Relaxed structures from a DFT study of a Si vacancy near the interface of SiO2 on the polar faces of 4H-SiC

They can include metastable forms and reference structures, such as a clean host or a free molecule. Learned potentials proposed many of the starting structures, and made any amorphous part.

A periodic cell (C91H8O63Si119, charge -3, net moment 1 μB), relaxed in r2SCAN:
281
Lattice="11.0972 0 0 -0.4268 11.089 0 -0.8096 0.6209 25.9901" pbc="T T T"
C 4.063 4.631 0.505
C 4.934 1.629 0.648
C 3.171 7.62 0.619
C 10.849 0.108 0.749
C 7.961 1.038 0.733
C 1.887 2.383 0.745
C 0.972 5.298 0.719
C 6.155 6.859 0.69
C 8.276 9.024 0.69
C 10.015 3.053 0.773
C 7.034 3.887 0.78
C 9.181 6.064 0.81
C 0.181 8.287 0.784
C 5.299 9.811 0.775
C 2.315 10.557 0.751
Si 3.623 2.892 1.248
Si 2.752 5.85 1.183
Si 5.742 5.127 1.308
Si 4.875 8.081 1.344
Si 7.03 10.313 1.279
Si 1.456 0.663 1.384
Si 6.601 2.171 1.362
Si 0.608 3.578 1.391
Si 8.739 4.319 1.404
Si -0.223 6.585 1.436
Si 7.852 7.32 1.359
Si 1.888 8.811 1.351
Si 9.986 9.494 1.394
Si 4.029 11.034 1.375
Si 9.635 1.362 1.497
C 2.754 5.837 3.122
C 1.463 0.674 3.237
C 6.598 2.144 3.239
C 3.623 2.892 3.161
C 5.731 5.107 3.195
C 7.867 7.319 3.214
C 4.875 8.068 3.215
C 1.903 8.795 3.211
C 10.004 9.512 3.25
C 7.032 10.304 3.177
C 4.03 11.03 3.243
C 9.607 1.387 3.316
C 0.619 3.609 3.258
C 8.739 4.356 3.266
C -0.214 6.569 3.266
Si 2.34 4.122 3.826
Si 4.449 6.338 3.83
Si 6.597 8.563 3.841
Si 6.174 0.415 3.872
Si 3.171 1.167 3.874
Si 0.214 1.886 3.923
Si 8.309 2.626 3.903
Si 5.312 3.382 3.851
Si 10.451 4.856 3.908
Si 7.446 5.604 3.873
Si 1.488 7.076 3.853
Si 9.579 7.798 3.938
Si 3.59 9.297 3.882
Si 0.622 10.027 3.933
Si 8.742 10.732 3.903
C 5.316 3.375 5.746
C 2.348 4.124 5.734
C 4.452 6.334 5.73
C 1.492 7.072 5.741
C 9.536 7.649 5.702
C 6.593 8.549 5.734
C 0.778 10.083 5.703
C 8.591 10.875 5.713
C 6.158 0.408 5.759
C 3.195 1.197 5.767
C 0.213 1.891 5.792
C 8.304 2.638 5.778
C 10.462 4.829 5.779
C 7.415 5.58 5.756
C 3.627 9.282 5.768
Si 7.913 7.336 6.348
Si 1.473 0.616 6.383
Si 9.602 1.377 6.395
Si 6.593 2.128 6.373
Si 3.619 2.892 6.383
Si 0.641 3.614 6.377
Si 8.733 4.374 6.368
Si 5.728 5.102 6.36
Si 2.75 5.853 6.373
Si -0.252 6.621 6.352
Si 4.896 8.062 6.367
Si 1.863 8.829 6.367
Si 7.025 10.254 6.402
Si 4.021 11.018 6.382
C -0.215 6.587 8.248
C 7.86 7.333 8.244
C 1.478 0.671 8.296
C 9.581 1.395 8.269
C 6.582 2.127 8.265
C 3.613 2.889 8.291
C 0.646 3.627 8.265
C 8.732 4.363 8.258
C 5.722 5.111 8.252
C 2.756 5.844 8.281
C 4.886 8.06 8.272
C 1.902 8.798 8.28
C 7.01 10.276 8.296
C 4.029 11.018 8.291
C 10.001 9.546 8.464
Si 10.038 3.105 8.846
Si 6.996 3.861 8.832
Si 9.165 6.132 8.821
Si 7.883 0.909 8.905
Si 4.88 1.649 8.927
Si 1.904 2.388 8.914
Si 4.03 4.612 8.911
Si 1.04 5.358 8.896
Si 6.175 6.836 8.88
Si 3.176 7.577 8.902
Si 0.159 8.339 8.871
Si 8.339 9.056 8.885
Si 5.311 9.784 8.914
Si 2.314 10.519 8.905
Si -0.672 11.223 8.891
C 10.047 3.107 10.72
C 6.984 3.851 10.696
C 9.16 6.128 10.688
C 7.878 0.922 10.835
C 1.909 2.412 10.838
C 4.036 4.611 10.832
C 1.051 5.342 10.825
C 6.161 6.827 10.795
C 3.192 7.568 10.828
C 0.209 8.279 10.814
C 8.262 9.039 10.827
C 5.3 9.786 10.834
C 2.318 10.525 10.815
C -0.665 11.308 10.829
C 4.878 1.651 10.873
Si 8.733 4.366 11.105
Si 10.009 9.546 11.339
Si 1.462 0.68 11.414
Si 9.593 1.431 11.45
Si 6.607 2.162 11.443
Si 0.603 3.624 11.447
Si 5.768 5.095 11.387
Si 2.759 5.847 11.447
Si -0.253 6.57 11.396
Si 7.875 7.309 11.392
Si 1.888 8.795 11.419
Si 7.016 10.273 11.443
Si 3.598 2.902 11.49
Si 4.898 8.06 11.455
Si 4.011 10.997 11.471
C 8.733 4.342 12.838
C 1.478 0.68 13.288
C 5.811 5.082 13.284
C -0.289 6.532 13.318
C 7.895 7.27 13.308
C 1.88 8.8 13.311
C 10.012 9.562 13.263
C 7.014 10.285 13.349
C 6.615 2.179 13.393
C 0.562 3.628 13.425
C 2.779 5.86 13.37
C 4.915 8.057 13.421
C 4.017 10.984 13.412
C 9.577 1.459 13.452
C 3.581 2.921 13.473
Si 7.634 5.442 13.81
Si 9.595 7.823 13.847
Si 8.353 2.88 13.889
Si 10.191 4.797 13.861
Si 4.548 6.301 13.923
Si 1.416 7.076 13.9
Si 0.609 10.044 13.885
Si 8.73 10.779 13.928
Si 6.167 0.43 13.963
Si 3.161 1.148 13.968
Si 0.219 1.876 13.997
Si 5.344 3.412 13.961
Si 2.245 4.195 14.039
Si 6.659 8.53 13.97
Si 3.554 9.221 14.031
C 8.712 4.404 15.164
H 1.269 7.143 15.351
O 9.539 7.953 15.492
O 0.67 10.209 15.549
O 6.046 0.44 15.592
O 2.962 1.033 15.613
O 5.5 3.617 15.61
O 4.775 6.163 15.569
O 6.982 8.571 15.619
O 8.733 10.529 15.576
O 0.424 1.662 15.677
O 2.007 4.475 15.675
O 3.335 8.955 15.67
Si 8.487 9.016 16.127
Si 1.531 0.545 16.218
H 8.693 4.444 16.25
Si 5.182 4.912 16.519
Si 6.21 0.757 17.141
H 10.385 1.721 17.064
Si 2.405 5.133 17.1
O 2.446 6.749 17.125
Si 3.08 8.247 17.11
O 7.433 1.796 17.328
O 3.886 4.574 17.437
O 6.275 5.278 17.658
O 8.752 8.969 17.705
O 4.875 1.466 17.752
O 4.54 8.178 17.801
O 1.225 11.504 17.83
O 10.009 1.538 17.941
O 6.068 10.422 17.883
O 2.095 9.1 18.083
O 1.502 4.587 18.334
Si 8.602 2.153 18.382
O 8.719 3.775 18.535
Si 5.573 9.074 18.639
O 8.944 6.487 18.705
Si 8.389 7.998 18.934
Si 1.479 10.328 18.938
Si 4.55 2.22 19.149
O 6.777 8.076 19.053
Si 5.876 5.042 19.248
O 2.987 2.604 19.293
O 5.483 3.488 19.429
Si 8.696 5.082 19.49
Si 1.878 3.712 19.658
H 4.83 5.941 19.724
O 0.065 10.018 19.653
O 8.162 1.445 19.772
O 4.847 9.555 19.988
O 7.219 5.238 20.137
O 0.519 3.008 20.192
O 2.503 10.675 20.172
O 4.967 1.165 20.292
O 9.046 8.592 20.272
O 9.795 4.878 20.65
Si 4.056 10.769 20.68
Si 10.093 9.692 20.822
O 2.432 4.655 20.883
Si 8.663 1.165 21.28
Si -0.521 3.61 21.299
O 9.254 10.989 21.305
O 9.516 2.48 21.713
O 1.043 6.694 21.75
O -0.231 9.018 22.07
O 7.338 0.935 22.196
Si 1.654 5.251 22.189
O 4.518 10.674 22.226
O 0.413 4.215 22.494
Si 0.192 7.63 22.77
Si 5.619 11.53 23.081
O 9.959 6.79 23.197
O 2.537 5.512 23.509
O 5.215 1.585 23.82
O 1.152 7.91 24.037
O 8.847 4.447 24.076
O 4.093 3.697 24.216
O 9.756 2.024 24.3
O 5.074 5.991 24.296
O 3.934 8.182 24.252
O 6.666 8.252 24.263
O 2.371 10.108 24.319
O 8.703 10.379 24.311
O 6.164 10.653 24.297
O -0.002 11.244 24.318
O 2.63 1.57 24.354
Si 9.587 5.868 24.478
Si 3.68 5.174 24.629
Si 4.071 2.205 24.768
Si 5.317 7.513 24.827
Si 2.445 8.559 24.779
Si 7.318 9.668 24.845
Si 1.495 11.315 24.913
Si 9.631 11.623 24.894
Si 8.801 3.119 25.05
O 7.441 2.145 25.314
O -0.088 5.671 25.267
O 8.527 6.742 25.34
H 1.001 3.029 25.641
H 6.26 4.493 25.676
H -0.652 8.868 25.679
H 4.447 10.441 25.674

A periodic cell (C91H8O63Si119, charge -2), relaxed in r2SCAN:
281
Lattice="11.0972 0 0 -0.4268 11.089 0 -0.8096 0.6209 25.9901" pbc="T T T"
C 4.054 4.639 0.504
C 4.927 1.637 0.645
C 3.161 7.628 0.622
C 7.954 1.045 0.727
C 1.879 2.389 0.748
C 0.964 5.306 0.721
C 6.148 6.866 0.691
C 8.27 9.03 0.69
C 10.843 0.114 0.75
C 10.008 3.061 0.769
C 7.026 3.894 0.777
C 9.174 6.071 0.808
C 0.175 8.293 0.787
C 5.29 9.818 0.768
C 2.308 10.564 0.75
Si 3.617 2.9 1.24
Si 2.744 5.858 1.178
Si 5.733 5.134 1.301
Si 4.867 8.089 1.337
Si 1.882 8.821 1.347
Si 7.021 10.32 1.267
Si 1.449 0.669 1.378
Si 6.593 2.177 1.355
Si 0.599 3.585 1.385
Si 8.732 4.324 1.396
Si -0.233 6.592 1.435
Si 7.844 7.327 1.353
Si 9.979 9.501 1.385
Si 4.024 11.042 1.367
Si 9.628 1.371 1.488
C 2.742 5.848 3.124
C 1.458 0.68 3.241
C 6.592 2.151 3.235
C 3.615 2.901 3.159
C 5.722 5.114 3.193
C 7.859 7.325 3.216
C 4.864 8.075 3.213
C 1.892 8.809 3.221
C 7.021 10.308 3.164
C 4.025 11.037 3.239
C 9.604 1.398 3.306
C 0.612 3.619 3.257
C 8.731 4.362 3.262
C -0.228 6.58 3.275
C 9.992 9.524 3.253
Si 5.307 3.387 3.845
Si 2.333 4.13 3.823
Si 4.44 6.345 3.826
Si 6.585 8.574 3.833
Si 6.17 0.422 3.866
Si 3.171 1.178 3.863
Si 0.204 1.898 3.916
Si 8.303 2.63 3.897
Si 10.44 4.86 3.9
Si 7.435 5.604 3.863
Si 1.481 7.084 3.855
Si 9.563 7.815 3.915
Si 3.587 9.308 3.874
Si 0.603 10.041 3.911
Si 8.718 10.755 3.907
C 5.311 3.379 5.743
C 2.342 4.131 5.733
C 7.416 5.586 5.75
C 4.444 6.34 5.729
C 1.483 7.08 5.749
C 9.517 7.647 5.716
C 6.576 8.558 5.728
C 0.779 10.1 5.722
C 8.601 10.863 5.691
C 6.15 0.412 5.755
C 3.191 1.195 5.761
C 0.203 1.906 5.787
C 8.299 2.646 5.773
C 10.447 4.848 5.776
C 3.607 9.296 5.765
Si 1.472 0.656 6.402
Si 9.587 1.358 6.373
Si 6.592 2.129 6.37
Si 3.614 2.899 6.384
Si 0.637 3.626 6.379
Si 8.725 4.372 6.37
Si 5.721 5.106 6.36
Si 2.749 5.853 6.38
Si -0.238 6.617 6.38
Si 7.872 7.335 6.363
Si 4.884 8.066 6.368
Si 1.867 8.815 6.398
Si 7.042 10.267 6.381
Si 4.023 11.025 6.386
C 5.726 5.108 8.25
C 7.861 7.324 8.246
C 1.488 0.672 8.299
C 9.587 1.381 8.255
C 6.587 2.122 8.261
C 3.617 2.887 8.29
C 0.649 3.624 8.263
C 8.734 4.356 8.255
C 2.76 5.84 8.285
C -0.208 6.577 8.26
C 4.89 8.058 8.27
C 1.913 8.792 8.293
C 7.024 10.271 8.283
C 4.036 11.016 8.29
C 10.035 9.516 8.452
Si 10.042 3.093 8.843
Si 6.998 3.854 8.834
Si 9.167 6.119 8.828
Si 7.888 0.903 8.902
Si 4.887 1.647 8.93
Si 1.911 2.392 8.921
Si 4.035 4.608 8.916
Si 1.049 5.346 8.908
Si 6.173 6.831 8.887
Si 3.189 7.569 8.915
Si 0.187 8.312 8.9
Si 8.34 9.044 8.877
Si 5.322 9.781 8.912
Si 2.328 10.517 8.914
Si -0.659 11.224 8.885
C 10.053 3.095 10.715
C 6.989 3.845 10.694
C 9.167 6.119 10.688
C 7.884 0.916 10.829
C 1.914 2.406 10.839
C 4.042 4.605 10.833
C 1.057 5.334 10.83
C 6.168 6.823 10.795
C 3.201 7.562 10.832
C 0.217 8.271 10.825
C 8.284 9.036 10.815
C 5.311 9.78 10.83
C 2.328 10.519 10.815
C -0.659 11.287 10.818
C 4.884 1.646 10.871
Si 8.738 4.355 11.106
Si 1.471 0.672 11.415
Si 9.597 1.421 11.448
Si 6.613 2.157 11.445
Si 5.775 5.089 11.392
Si -0.248 6.558 11.407
Si 7.885 7.301 11.393
Si 1.901 8.789 11.429
Si 10.02 9.536 11.366
Si 7.026 10.27 11.44
Si 3.605 2.896 11.496
Si 0.608 3.616 11.454
Si 2.767 5.84 11.456
Si 4.907 8.056 11.462
Si 4.023 10.992 11.475
C 8.741 4.335 12.836
C 1.483 0.673 13.284
C 5.818 5.075 13.283
C -0.282 6.525 13.321
C 7.903 7.265 13.303
C 1.887 8.793 13.315
C 10.02 9.554 13.269
C 7.023 10.277 13.342
C 9.585 1.45 13.445
C 6.622 2.172 13.391
C 0.568 3.62 13.423
C 2.786 5.854 13.373
C 4.923 8.051 13.421
C 4.024 10.977 13.41
C 3.587 2.915 13.473
Si 7.64 5.435 13.809
Si 8.359 2.872 13.889
Si 10.197 4.788 13.864
Si 4.556 6.295 13.928
Si 1.423 7.069 13.907
Si 9.601 7.814 13.854
Si 0.618 10.039 13.892
Si 8.736 10.773 13.931
Si 6.174 0.424 13.965
Si 3.167 1.142 13.969
Si 0.227 1.869 13.999
Si 5.351 3.406 13.965
Si 2.251 4.189 14.045
Si 6.666 8.524 13.971
Si 3.562 9.215 14.039
C 8.719 4.397 15.162
H 1.272 7.139 15.357
O 9.542 7.947 15.495
O 0.675 10.206 15.55
O 6.055 0.433 15.591
O 2.966 1.026 15.61
O 5.508 3.614 15.609
O 4.785 6.158 15.569
O 6.988 8.566 15.616
O 8.738 10.524 15.575
O 0.43 1.656 15.673
O 2.006 4.471 15.675
O 3.339 8.947 15.671
Si 8.49 9.012 16.133
Si 1.536 0.542 16.224
H 8.697 4.437 16.249
Si 5.187 4.906 16.524
Si 6.214 0.751 17.144
H 10.39 1.725 17.078
Si 2.407 5.127 17.104
O 2.449 6.744 17.12
Si 3.083 8.242 17.117
O 7.438 1.79 17.324
O 3.887 4.566 17.432
O 6.278 5.274 17.66
O 8.755 8.966 17.708
O 4.878 1.461 17.751
O 4.542 8.173 17.804
O 1.23 11.503 17.832
O 10.01 1.53 17.949
O 6.07 10.415 17.882
O 2.094 9.098 18.081
O 1.503 4.58 18.335
Si 8.602 2.152 18.383
O 8.723 3.773 18.528
Si 5.576 9.069 18.643
O 8.948 6.484 18.702
Si 8.392 7.993 18.938
Si 1.48 10.325 18.941
O 6.78 8.071 19.054
Si 4.554 2.216 19.15
O 2.991 2.601 19.295
Si 5.881 5.038 19.252
O 5.487 3.483 19.427
Si 8.7 5.079 19.487
Si 1.881 3.707 19.66
H 4.833 5.935 19.727
O 0.064 10.02 19.651
O 8.156 1.449 19.774
O 4.85 9.55 19.992
O 7.225 5.234 20.138
O 0.523 3.001 20.198
O 2.505 10.669 20.174
O 4.97 1.16 20.292
O 9.049 8.589 20.275
O 9.8 4.875 20.646
Si 4.057 10.764 20.68
Si 10.092 9.695 20.82
O 2.431 4.656 20.883
Si 8.661 1.168 21.279
Si -0.52 3.607 21.298
O 9.249 10.989 21.304
O 9.516 2.479 21.718
O 1.041 6.699 21.75
O -0.23 9.027 22.073
O 7.339 0.937 22.201
Si 1.649 5.254 22.184
O 4.516 10.672 22.228
O 0.41 4.218 22.496
Si 0.189 7.638 22.764
Si 5.616 11.533 23.078
O 9.956 6.799 23.196
O 2.53 5.519 23.509
O 5.209 1.586 23.821
O 1.143 7.915 24.04
O 8.837 4.46 24.076
O 4.092 3.705 24.218
O 9.753 2.034 24.304
O 5.07 5.997 24.301
O 3.926 8.187 24.258
O 6.662 8.257 24.266
O 2.368 10.116 24.321
O 8.7 10.383 24.314
O 6.159 10.662 24.302
O -0.008 11.25 24.319
O 2.621 1.58 24.356
Si 9.581 5.879 24.473
Si 3.674 5.181 24.622
Si 4.066 2.211 24.76
Si 5.311 7.519 24.824
Si 2.436 8.565 24.774
Si 7.313 9.675 24.84
Si 1.489 11.322 24.907
Si 9.625 11.63 24.889
Si 8.792 3.129 25.043
O 7.434 2.155 25.311
O -0.097 5.68 25.273
O 8.526 6.756 25.342
H 0.99 3.03 25.643
H 6.251 4.501 25.673
H -0.654 8.869 25.682
H 4.434 10.445 25.667

A periodic cell (C91H8O63Si119, charge -2), relaxed in r2SCAN:
281
Lattice="11.0972 0 0 -0.4268 11.089 0 -0.8096 0.6209 25.9901" pbc="T T T"
C 4.086 4.609 0.506
C 4.962 1.616 0.645
C 3.213 7.585 0.58
C 6.193 6.84 0.695
C 8.306 9.005 0.708
C 2.353 10.534 0.744
C 10.884 0.082 0.779
C 7.993 1.014 0.759
C 1.912 2.346 0.782
C 10.041 3.021 0.809
C 7.061 3.867 0.784
C 0.996 5.273 0.753
C 9.207 6.04 0.831
C 0.207 8.254 0.785
C 5.342 9.797 0.784
Si 3.65 2.874 1.25
Si 2.779 5.831 1.176
Si 5.766 5.11 1.304
Si 4.906 8.062 1.324
Si 1.934 8.776 1.297
Si 7.07 10.295 1.306
Si 1.495 0.615 1.417
Si 6.626 2.153 1.364
Si 0.633 3.545 1.417
Si 8.763 4.293 1.416
Si 7.885 7.302 1.378
Si 10.023 9.469 1.403
Si 4.066 11.021 1.362
Si 9.665 1.327 1.532
Si -0.206 6.566 1.462
C 2.769 5.82 3.123
C 1.979 8.737 3.13
C 6.623 2.133 3.244
C 3.646 2.882 3.167
C 5.75 5.1 3.197
C 4.906 8.052 3.195
C 7.081 10.288 3.217
C 4.07 11.024 3.228
C 1.513 0.61 3.293
C 0.639 3.57 3.289
C 8.757 4.331 3.279
C -0.214 6.562 3.31
C 7.904 7.306 3.257
C 10.05 9.489 3.267
C 9.636 1.341 3.367
Si 2.36 4.111 3.832
Si 4.46 6.333 3.822
Si 6.604 8.551 3.849
Si 3.628 9.291 3.833
Si 6.205 0.407 3.879
Si 3.215 1.159 3.874
Si 8.333 2.599 3.91
Si 5.335 3.375 3.852
Si 10.466 4.829 3.912
Si 7.459 5.583 3.877
Si 1.516 7.068 3.855
Si 0.717 9.889 3.916
Si 0.256 1.831 3.962
Si 9.604 7.827 3.961
Si 8.796 10.685 3.967
C 5.335 3.392 5.75
C 2.344 4.154 5.739
C 4.438 6.356 5.723
C 1.465 7.177 5.737
C 6.543 8.558 5.732
C 3.573 9.357 5.714
C 6.202 0.41 5.761
C 3.238 1.216 5.761
C 0.262 1.807 5.831
C 8.34 2.583 5.784
C 10.448 4.867 5.783
C 7.448 5.595 5.758
C 9.548 7.943 5.859
C 8.806 10.611 5.86
Si 1.74 9.159 6.247
Si 9.632 1.302 6.401
Si 6.607 2.126 6.376
Si 3.623 2.921 6.387
Si 0.653 3.605 6.388
Si 8.735 4.351 6.375
Si 5.732 5.129 6.356
Si 2.724 5.915 6.37
Si -0.225 6.662 6.37
Si 7.857 7.383 6.396
Si 4.827 8.096 6.354
Si 7.06 10.229 6.419
Si 4.058 11.045 6.373
Si 1.612 0.567 6.515
C 9.337 9.333 6.659
C 9.951 9.533 8.135
C 5.706 5.127 8.244
C -0.234 6.602 8.246
C 1.859 8.85 8.232
C 9.571 1.391 8.267
C 6.574 2.14 8.264
C 3.603 2.911 8.293
C 0.633 3.647 8.267
C 8.722 4.359 8.255
C 2.734 5.87 8.272
C 7.823 7.315 8.262
C 4.85 8.086 8.258
C 6.98 10.298 8.301
C 4.017 11.039 8.285
C 1.48 0.729 8.378
Si 10.031 3.108 8.845
Si 6.977 3.873 8.832
Si 9.139 6.126 8.82
Si 0.16 8.35 8.827
Si 8.28 9.053 8.813
Si 7.86 0.921 8.91
Si 4.869 1.667 8.93
Si 1.898 2.436 8.946
Si 4.012 4.637 8.906
Si 1.029 5.375 8.895
Si 6.13 6.847 8.882
Si 3.131 7.614 8.869
Si 5.285 9.803 8.913
Si 2.307 10.54 8.915
Si -0.675 11.243 8.859
C 10.035 3.107 10.716
C 6.964 3.865 10.691
C 9.138 6.132 10.676
C 7.858 0.936 10.829
C 4.015 4.631 10.825
C 1.027 5.364 10.817
C 6.133 6.846 10.788
C 3.158 7.592 10.805
C 0.155 8.327 10.756
C 8.264 9.057 10.781
C 5.283 9.799 10.828
C 2.313 10.542 10.815
C -0.692 11.269 10.779
C 4.86 1.668 10.873
C 1.891 2.44 10.857
Si 8.714 4.369 11.099
Si 1.448 0.689 11.393
Si 9.571 1.43 11.433
Si 6.587 2.178 11.444
Si 5.747 5.111 11.385
Si 2.739 5.869 11.44
Si -0.283 6.59 11.373
Si 7.856 7.324 11.37
Si 4.867 8.077 11.448
Si 1.861 8.819 11.396
Si 9.973 9.551 11.378
Si 7.002 10.284 11.425
Si 3.583 2.923 11.501
Si 0.584 3.645 11.457
Si 4.001 11.013 11.475
C 8.717 4.353 12.828
C 1.451 0.692 13.267
C 5.792 5.094 13.277
C -0.308 6.554 13.292
C 7.875 7.285 13.284
C 1.849 8.81 13.289
C 9.99 9.572 13.264
C 6.997 10.293 13.331
C 9.565 1.464 13.433
C 6.6 2.191 13.39
C 0.542 3.645 13.423
C 2.759 5.876 13.361
C 4.892 8.069 13.408
C 3.998 10.996 13.408
C 3.565 2.937 13.475
Si 7.614 5.455 13.797
Si 9.571 7.83 13.84
Si 8.338 2.892 13.88
Si 10.173 4.814 13.85
Si 4.529 6.314 13.919
Si 1.394 7.089 13.89
Si 0.59 10.058 13.879
Si 8.706 10.79 13.926
Si 6.15 0.44 13.96
Si 3.14 1.162 13.959
Si 0.202 1.889 13.991
Si 5.329 3.426 13.965
Si 2.228 4.211 14.041
Si 6.637 8.541 13.958
Si 3.53 9.231 14.021
C 8.698 4.425 15.152
H 1.238 7.158 15.341
O 9.515 7.957 15.48
O 0.649 10.221 15.537
O 6.048 0.446 15.586
O 2.936 1.04 15.599
O 5.495 3.635 15.606
O 4.763 6.177 15.56
O 6.962 8.577 15.603
O 8.711 10.534 15.568
O 0.406 1.671 15.664
O 1.987 4.49 15.671
O 3.304 8.959 15.652
Si 8.464 9.02 16.123
Si 1.51 0.554 16.217
H 8.679 4.468 16.239
Si 5.171 4.929 16.519
Si 6.207 0.758 17.141
H 10.376 1.745 17.065
Si 2.39 5.144 17.1
O 2.426 6.761 17.11
Si 3.067 8.257 17.102
O 7.426 1.799 17.334
O 3.872 4.588 17.427
O 4.866 1.46 17.744
O 6.264 5.296 17.654
O 8.736 8.965 17.696
O 4.532 8.187 17.779
O 1.208 11.51 17.825
O 10.003 1.542 17.937
O 6.067 10.419 17.873
O 2.09 9.115 18.074
O 1.493 4.594 18.335
Si 8.598 2.158 18.387
O 8.715 3.78 18.532
Si 5.564 9.075 18.631
O 8.94 6.489 18.71
Si 8.377 7.998 18.933
Si 1.473 10.337 18.938
O 6.764 8.073 19.047
Si 4.544 2.221 19.14
Si 5.869 5.048 19.245
O 2.98 2.602 19.276
O 5.476 3.492 19.408
Si 8.691 5.083 19.495
Si 1.875 3.71 19.653
H 4.821 5.942 19.726
O 0.063 10.015 19.651
O 8.172 1.45 19.78
O 4.833 9.558 19.975
O 7.211 5.238 20.136
O 0.514 3.01 20.191
O 2.498 10.687 20.169
O 4.965 1.172 20.287
O 9.032 8.603 20.267
O 9.786 4.874 20.659
Si 4.053 10.775 20.675
Si 10.091 9.688 20.82
O 2.441 4.643 20.881
Si 8.675 1.165 21.286
Si -0.52 3.609 21.304
O 9.267 10.99 21.314
O 9.524 2.477 21.734
O 1.053 6.681 21.744
O -0.236 9 22.065
O 7.354 0.925 22.203
Si 1.666 5.241 22.186
O 4.526 10.675 22.219
O 0.42 4.212 22.497
Si 0.206 7.62 22.763
Si 5.637 11.511 23.08
O 9.985 6.775 23.221
O 2.554 5.503 23.508
O 5.248 1.564 23.841
O 1.185 7.909 24.015
O 8.871 4.429 24.115
O 4.117 3.684 24.209
O 3.988 8.178 24.232
O 9.799 2.01 24.331
O 5.099 5.973 24.306
O 6.713 8.229 24.273
O 2.416 10.099 24.317
O 8.731 10.367 24.337
O 6.187 10.624 24.291
O 0.027 11.217 24.33
O 2.652 1.563 24.354
Si 9.61 5.855 24.499
Si 3.7 5.159 24.622
Si 2.491 8.54 24.746
Si 4.096 2.195 24.763
Si 5.357 7.495 24.823
Si 7.344 9.653 24.853
Si 1.529 11.3 24.906
Si 9.666 11.604 24.912
Si 8.834 3.095 25.078
O 7.483 2.109 25.343
O -0.073 5.66 25.304
O 8.547 6.725 25.365
H 1.011 2.972 25.677
H 6.289 4.477 25.68
H -0.664 8.817 25.683
H 4.516 10.439 25.682
